Relaxed structures from a DFT study of C at the Σ3 (111)[1-10] symmetric tilt grain boundary (coherent twin) in fcc Cu

They can include metastable forms and reference structures, such as a clean host or a free molecule. Learned potentials proposed many of the starting structures, and made any amorphous part.

A bicrystal and its third vector (CCu144), relaxed in r2SCAN:
145
Lattice="7.5851 -4.3793 0 7.5851 4.3793 0 0.0001 -0.0001 24.8332" pbc="T T T"
Cu 5.037 -2.177 0.002
Cu 3.772 0.012 0.001
Cu 6.299 0.011 0.002
Cu 8.83 0.009 0.001
Cu 11.361 0.011 0.002
Cu 13.889 0.012 0.001
Cu 5.039 2.203 0.002
Cu 7.567 2.199 0.002
Cu 10.093 2.199 0.002
Cu 6.302 -2.906 2.064
Cu 8.831 -2.909 2.06
Cu 2.507 -0.72 2.064
Cu 5.035 -0.717 2.071
Cu 7.564 -0.721 2.064
Cu 10.097 -0.721 2.063
Cu 12.626 -0.717 2.07
Cu 3.774 1.473 2.064
Cu 6.302 1.47 2.07
Cu 8.831 1.467 2.07
Cu 11.359 1.47 2.07
Cu 7.569 3.659 2.064
Cu 7.568 -3.639 4.119
Cu 8.832 -1.451 4.119
Cu 3.77 -1.449 4.128
Cu 6.3 -1.448 4.129
Cu 11.363 -1.448 4.129
Cu 2.51 0.74 4.119
Cu 5.036 0.744 4.129
Cu 7.566 0.735 4.128
Cu 10.098 0.735 4.128
Cu 12.627 0.744 4.128
Cu 6.309 2.93 4.128
Cu 8.832 2.926 4.129
Cu 5.033 -2.174 6.192
Cu 7.565 -2.178 6.179
Cu 10.101 -2.179 6.179
Cu 1.248 0.005 6.179
Cu 3.773 0.011 6.186
Cu 6.296 0.012 6.192
Cu 8.833 0.005 6.186
Cu 11.371 0.012 6.192
Cu 13.894 0.011 6.186
Cu 5.048 2.205 6.192
Cu 7.571 2.189 6.192
Cu 10.095 2.189 6.192
Cu 6.291 -2.905 8.242
Cu 8.834 -2.911 8.217
Cu 2.515 -0.737 8.241
Cu 7.557 -0.712 8.242
Cu 10.111 -0.712 8.242
Cu 3.792 1.474 8.241
Cu 7.568 3.642 8.241
Cu 5.034 -0.717 8.264
Cu 12.634 -0.717 8.264
Cu 6.306 1.468 8.258
Cu 8.834 1.459 8.264
Cu 11.362 1.468 8.258
Cu 7.501 -3.682 10.267
Cu 3.788 -1.465 10.334
Cu 6.287 -1.441 10.334
Cu 8.835 -1.371 10.268
Cu 11.383 -1.441 10.334
Cu 2.584 0.697 10.267
Cu 5.059 0.736 10.334
Cu 12.611 0.736 10.334
Cu 7.564 0.752 10.334
Cu 10.106 0.753 10.334
Cu 6.297 2.914 10.334
Cu 8.835 2.905 10.334
C 8.835 -2.912 11.391
Cu 5.024 -2.176 12.431
Cu 3.796 -0.002 12.432
Cu 6.292 0.021 12.431
Cu 8.836 0.028 12.433
Cu 11.379 0.021 12.431
Cu 13.875 -0.002 12.432
Cu 5.062 2.203 12.431
Cu 7.567 2.177 12.431
Cu 10.104 2.177 12.431
Cu 7.499 -2.14 12.513
Cu 10.172 -2.14 12.513
Cu 1.25 -0.076 12.513
Cu 7.567 -3.644 14.549
Cu 3.763 -1.449 14.51
Cu 6.283 -1.438 14.529
Cu 8.835 -1.447 14.548
Cu 11.387 -1.438 14.529
Cu 2.519 0.735 14.548
Cu 5.032 0.75 14.51
Cu 7.566 0.723 14.51
Cu 10.105 0.723 14.51
Cu 12.638 0.75 14.51
Cu 6.322 2.93 14.51
Cu 8.835 2.9 14.529
Cu 6.306 -2.906 16.59
Cu 8.834 -2.911 16.605
Cu 2.509 -0.724 16.59
Cu 5.033 -0.717 16.579
Cu 7.565 -0.724 16.59
Cu 10.103 -0.724 16.59
Cu 12.636 -0.717 16.579
Cu 3.778 1.473 16.59
Cu 6.306 1.468 16.569
Cu 8.834 1.458 16.579
Cu 11.363 1.468 16.569
Cu 7.575 3.655 16.59
Cu 5.039 -2.181 18.641
Cu 3.776 0.009 18.647
Cu 6.304 0.01 18.641
Cu 8.833 0.008 18.647
Cu 11.363 0.01 18.641
Cu 13.891 0.009 18.647
Cu 5.042 2.199 18.641
Cu 7.568 2.197 18.641
Cu 10.098 2.197 18.641
Cu 7.568 -2.18 18.657
Cu 10.099 -2.18 18.657
Cu 1.248 0.007 18.657
Cu 7.566 -3.641 20.711
Cu 3.776 -1.45 20.706
Cu 6.301 -1.448 20.708
Cu 8.832 -1.448 20.711
Cu 11.363 -1.448 20.708
Cu 2.513 0.739 20.71
Cu 5.04 0.739 20.706
Cu 7.568 0.74 20.706
Cu 10.096 0.74 20.706
Cu 12.624 0.739 20.706
Cu 6.303 2.929 20.706
Cu 8.832 2.926 20.708
Cu 6.301 -2.908 22.767
Cu 8.831 -2.909 22.765
Cu 2.51 -0.721 22.767
Cu 5.037 -0.718 22.771
Cu 7.565 -0.719 22.768
Cu 10.096 -0.719 22.768
Cu 12.625 -0.718 22.771
Cu 3.775 1.471 22.767
Cu 6.303 1.47 22.768
Cu 8.831 1.468 22.771
Cu 11.359 1.47 22.768
Cu 7.567 3.658 22.767
Cu 7.566 -2.179 24.829
Cu 10.094 -2.179 24.829
Cu 1.245 0.011 24.829

A bicrystal and its third vector (Cu144), relaxed in r2SCAN:
144
Lattice="7.5851 -4.3793 0 7.5851 4.3793 0 0 0 24.7597" pbc="T T T"
Cu 5.057 -2.19 0
Cu 7.585 -2.19 0
Cu 10.113 -2.19 0
Cu 1.264 0 0
Cu 3.793 0 0
Cu 6.321 0 0
Cu 8.849 0 0
Cu 11.378 0 0
Cu 13.906 0 0
Cu 5.057 2.19 0
Cu 7.585 2.19 0
Cu 10.113 2.19 0
Cu 6.321 -2.92 2.067
Cu 8.849 -2.92 2.067
Cu 2.528 -0.73 2.067
Cu 5.057 -0.73 2.067
Cu 7.585 -0.73 2.067
Cu 10.113 -0.73 2.067
Cu 12.642 -0.73 2.067
Cu 3.793 1.46 2.067
Cu 6.321 1.46 2.067
Cu 8.849 1.46 2.067
Cu 11.378 1.46 2.067
Cu 7.585 3.649 2.067
Cu 7.585 -3.649 4.128
Cu 3.793 -1.46 4.128
Cu 6.321 -1.46 4.128
Cu 8.849 -1.46 4.128
Cu 11.378 -1.46 4.128
Cu 2.528 0.73 4.128
Cu 5.057 0.73 4.128
Cu 7.585 0.73 4.128
Cu 10.113 0.73 4.128
Cu 12.642 0.73 4.128
Cu 6.321 2.92 4.128
Cu 8.849 2.92 4.128
Cu 5.057 -2.19 6.19
Cu 7.585 -2.19 6.19
Cu 10.113 -2.19 6.19
Cu 1.264 0 6.19
Cu 3.793 0 6.19
Cu 6.321 0 6.19
Cu 8.849 0 6.19
Cu 11.378 0 6.19
Cu 13.906 0 6.19
Cu 5.057 2.19 6.19
Cu 7.585 2.19 6.19
Cu 10.113 2.19 6.19
Cu 6.321 -2.92 8.252
Cu 8.849 -2.92 8.252
Cu 2.528 -0.73 8.252
Cu 5.057 -0.73 8.252
Cu 7.585 -0.73 8.252
Cu 10.113 -0.73 8.252
Cu 12.642 -0.73 8.252
Cu 3.793 1.46 8.252
Cu 6.321 1.46 8.252
Cu 8.849 1.46 8.252
Cu 11.378 1.46 8.252
Cu 7.585 3.649 8.252
Cu 7.585 -3.649 10.313
Cu 3.793 -1.46 10.313
Cu 6.321 -1.46 10.313
Cu 8.849 -1.46 10.313
Cu 11.378 -1.46 10.313
Cu 2.528 0.73 10.313
Cu 5.057 0.73 10.313
Cu 7.585 0.73 10.313
Cu 10.113 0.73 10.313
Cu 12.642 0.73 10.313
Cu 6.321 2.92 10.313
Cu 8.849 2.92 10.313
Cu 5.057 -2.19 12.38
Cu 7.585 -2.19 12.38
Cu 10.113 -2.19 12.38
Cu 1.264 0 12.38
Cu 3.793 0 12.38
Cu 6.321 0 12.38
Cu 8.849 0 12.38
Cu 11.378 0 12.38
Cu 13.906 0 12.38
Cu 5.057 2.19 12.38
Cu 7.585 2.19 12.38
Cu 10.113 2.19 12.38
Cu 7.585 -3.649 14.447
Cu 3.793 -1.46 14.447
Cu 6.321 -1.46 14.447
Cu 8.849 -1.46 14.447
Cu 11.378 -1.46 14.447
Cu 2.528 0.73 14.447
Cu 5.057 0.73 14.447
Cu 7.585 0.73 14.447
Cu 10.113 0.73 14.447
Cu 12.642 0.73 14.447
Cu 6.321 2.92 14.447
Cu 8.849 2.92 14.447
Cu 6.321 -2.92 16.508
Cu 8.849 -2.92 16.508
Cu 2.528 -0.73 16.508
Cu 5.057 -0.73 16.508
Cu 7.585 -0.73 16.508
Cu 10.113 -0.73 16.508
Cu 12.642 -0.73 16.508
Cu 3.793 1.46 16.508
Cu 6.321 1.46 16.508
Cu 8.849 1.46 16.508
Cu 11.378 1.46 16.508
Cu 7.585 3.649 16.508
Cu 5.057 -2.19 18.57
Cu 7.585 -2.19 18.57
Cu 10.113 -2.19 18.57
Cu 1.264 0 18.57
Cu 3.793 0 18.57
Cu 6.321 0 18.57
Cu 8.849 0 18.57
Cu 11.378 0 18.57
Cu 13.906 0 18.57
Cu 5.057 2.19 18.57
Cu 7.585 2.19 18.57
Cu 10.113 2.19 18.57
Cu 7.585 -3.649 20.632
Cu 3.793 -1.46 20.632
Cu 6.321 -1.46 20.632
Cu 8.849 -1.46 20.632
Cu 11.378 -1.46 20.632
Cu 2.528 0.73 20.632
Cu 5.057 0.73 20.632
Cu 7.585 0.73 20.632
Cu 10.113 0.73 20.632
Cu 12.642 0.73 20.632
Cu 6.321 2.92 20.632
Cu 8.849 2.92 20.632
Cu 6.321 -2.92 22.693
Cu 8.849 -2.92 22.693
Cu 2.528 -0.73 22.693
Cu 5.057 -0.73 22.693
Cu 7.585 -0.73 22.693
Cu 10.113 -0.73 22.693
Cu 12.642 -0.73 22.693
Cu 3.793 1.46 22.693
Cu 6.321 1.46 22.693
Cu 8.849 1.46 22.693
Cu 11.378 1.46 22.693
Cu 7.585 3.649 22.693

A bicrystal and its third vector (CCu72), relaxed in r2SCAN:
73
Lattice="5.0567 4.3793 0.0019 -2.5284 4.3793 0.0003 0.0053 0.0047 24.9444" pbc="T T T"
Cu 1.258 1.467 2.062
Cu -0.007 3.658 2.064
Cu 2.52 3.656 2.062
Cu 1.258 5.848 2.061
Cu 3.784 5.847 2.06
Cu 2.521 8.036 2.058
Cu -0.005 0.736 4.116
Cu -1.268 2.925 4.12
Cu 1.262 2.925 4.125
Cu -0.002 5.116 4.126
Cu 2.525 5.114 4.12
Cu 1.26 7.306 4.125
Cu -0.002 2.193 6.18
Cu 2.53 2.196 6.195
Cu -1.268 4.38 6.185
Cu 1.268 4.383 6.186
Cu 3.793 4.387 6.187
Cu 2.526 6.568 6.183
Cu 1.264 1.462 8.228
Cu 0.001 3.65 8.238
Cu 2.543 3.662 8.264
Cu 1.273 5.839 8.256
Cu 3.789 5.847 8.252
Cu 2.526 8.018 8.255
Cu -0.064 0.688 10.299
Cu 1.271 2.981 10.293
Cu 0.049 5.087 10.29
Cu -1.282 2.907 10.361
Cu 2.531 5.12 10.36
Cu 1.275 7.296 10.366
C 1.259 1.46 11.443
Cu 1.279 4.398 12.498
Cu 3.782 4.389 12.497
Cu 2.524 6.566 12.499
Cu -0.058 2.217 12.591
Cu -1.279 4.318 12.591
Cu 0.062 6.618 12.571
Cu -0.001 0.736 14.644
Cu -1.266 2.92 14.634
Cu 1.271 2.938 14.628
Cu 0.014 5.115 14.624
Cu 2.534 5.115 14.586
Cu 1.281 7.318 14.606
Cu 1.272 1.471 16.688
Cu 0.005 3.659 16.689
Cu 2.534 3.66 16.677
Cu 3.791 5.845 16.685
Cu 1.274 5.851 16.671
Cu 2.532 8.037 16.691
Cu 0.004 2.202 18.747
Cu 2.536 2.203 18.745
Cu 1.27 4.395 18.742
Cu 3.796 4.391 18.748
Cu 2.533 6.582 18.748
Cu -1.259 4.392 18.75
Cu 0.003 0.744 20.808
Cu -1.262 2.935 20.811
Cu 1.267 2.934 20.803
Cu 0.003 5.123 20.81
Cu 2.532 5.124 20.809
Cu 1.269 7.313 20.812
Cu 1.267 1.479 22.869
Cu 0.005 3.666 22.872
Cu 2.531 3.666 22.869
Cu 1.268 5.856 22.87
Cu 3.795 5.857 22.873
Cu 2.531 8.047 22.874
Cu -0.003 2.203 24.941
Cu 2.525 2.202 24.938
Cu -1.267 4.394 24.937
Cu 1.262 4.392 24.939
Cu 3.788 4.393 24.937
Cu 2.524 6.583 24.936

A bicrystal and its third vector (Cu72), relaxed in r2SCAN:
72
Lattice="5.0567 4.3793 0 -2.5284 4.3793 0 0 0 24.7547" pbc="T T T"
Cu -0.003 2.193 0
Cu 2.525 2.193 0
Cu -1.267 4.382 0
Cu 1.261 4.382 0
Cu 3.79 4.382 0
Cu 2.525 6.572 0
Cu 1.26 1.463 2.066
Cu -0.004 3.653 2.066
Cu 2.524 3.653 2.066
Cu 1.26 5.842 2.066
Cu 3.788 5.842 2.066
Cu 2.524 8.032 2.066
Cu -0.002 0.732 4.127
Cu -1.266 2.921 4.127
Cu 1.262 2.921 4.127
Cu -0.002 5.111 4.127
Cu 2.526 5.111 4.127
Cu 1.262 7.3 4.127
Cu 0 2.19 6.189
Cu 2.528 2.19 6.189
Cu -1.264 4.379 6.189
Cu 1.264 4.379 6.189
Cu 3.793 4.379 6.189
Cu 2.528 6.569 6.189
Cu 1.266 1.458 8.25
Cu 0.002 3.648 8.25
Cu 2.53 3.648 8.25
Cu 1.266 5.837 8.25
Cu 3.795 5.837 8.25
Cu 2.53 8.027 8.25
Cu 0.004 0.727 10.311
Cu -1.26 2.916 10.311
Cu 1.269 2.916 10.311
Cu 0.004 5.106 10.311
Cu 2.533 5.106 10.311
Cu 1.269 7.296 10.311
Cu 0.003 2.186 12.377
Cu -1.261 4.376 12.377
Cu 1.267 4.376 12.377
Cu 3.795 4.376 12.377
Cu 0.003 6.566 12.377
Cu 2.531 6.566 12.377
Cu 0.004 0.727 14.444
Cu -1.26 2.916 14.444
Cu 1.269 2.916 14.444
Cu 0.004 5.106 14.444
Cu 2.533 5.106 14.444
Cu 1.269 7.296 14.444
Cu 1.266 1.458 16.504
Cu 0.002 3.648 16.504
Cu 2.53 3.648 16.504
Cu 1.266 5.837 16.504
Cu 3.795 5.837 16.504
Cu 2.53 8.027 16.504
Cu 0 2.19 18.566
Cu 2.528 2.19 18.566
Cu -1.264 4.379 18.566
Cu 1.264 4.379 18.566
Cu 3.793 4.379 18.566
Cu 2.528 6.569 18.566
Cu -0.002 0.732 20.628
Cu -1.266 2.921 20.628
Cu 1.262 2.921 20.628
Cu -0.002 5.111 20.628
Cu 2.526 5.111 20.628
Cu 1.262 7.3 20.628
Cu 1.26 1.463 22.688
Cu -0.004 3.653 22.688
Cu 2.524 3.653 22.688
Cu 1.26 5.842 22.688
Cu 3.788 5.842 22.688
Cu 2.524 8.032 22.688

A bicrystal and its third vector (CCu36), relaxed in r2SCAN:
{"group": "P31m", "cell": {"a": 4.379, "c": 25.102}, "sites": [["C", "1a", 0, 0, 0.4587], ["Cu", "1a", 0, 0, 0.0819], ["Cu", "1a", 0, 0, 0.3277], ["Cu", "1a", 0, 0, 0.6709], ["Cu", "1a", 0, 0, 0.9173], ["Cu", "2b", "1/3", "2/3", 0.0816], ["Cu", "2b", "1/3", "2/3", 0.3278], ["Cu", "2b", "1/3", "2/3", 0.671], ["Cu", "2b", "1/3", "2/3", 0.9171], ["Cu", "3c", 0, 0.3329, 0.2458], ["Cu", "3c", 0, 0.3331, 0.9994], ["Cu", "3c", 0, 0.3339, 0.7531], ["Cu", "3c", 0, 0.3443, 0.506], ["Cu", "3c", 0, 0.6568, 0.4109], ["Cu", "3c", 0, 0.6657, 0.5889], ["Cu", "3c", 0, 0.6659, 0.1636], ["Cu", "3c", 0, 0.6669, 0.8351]]}

A bicrystal and its third vector (Cu36), relaxed in r2SCAN:
{"group": "P6_3/mmc", "cell": {"a": 2.528, "c": 24.76}, "sites": [["Cu", "2a", 0, 0, 0], ["Cu", "2b", 0, 0, 0.25], ["Cu", "4f", "1/3", "2/3", 0.0833], ["Cu", "4f", "1/3", "2/3", 0.6665]]}
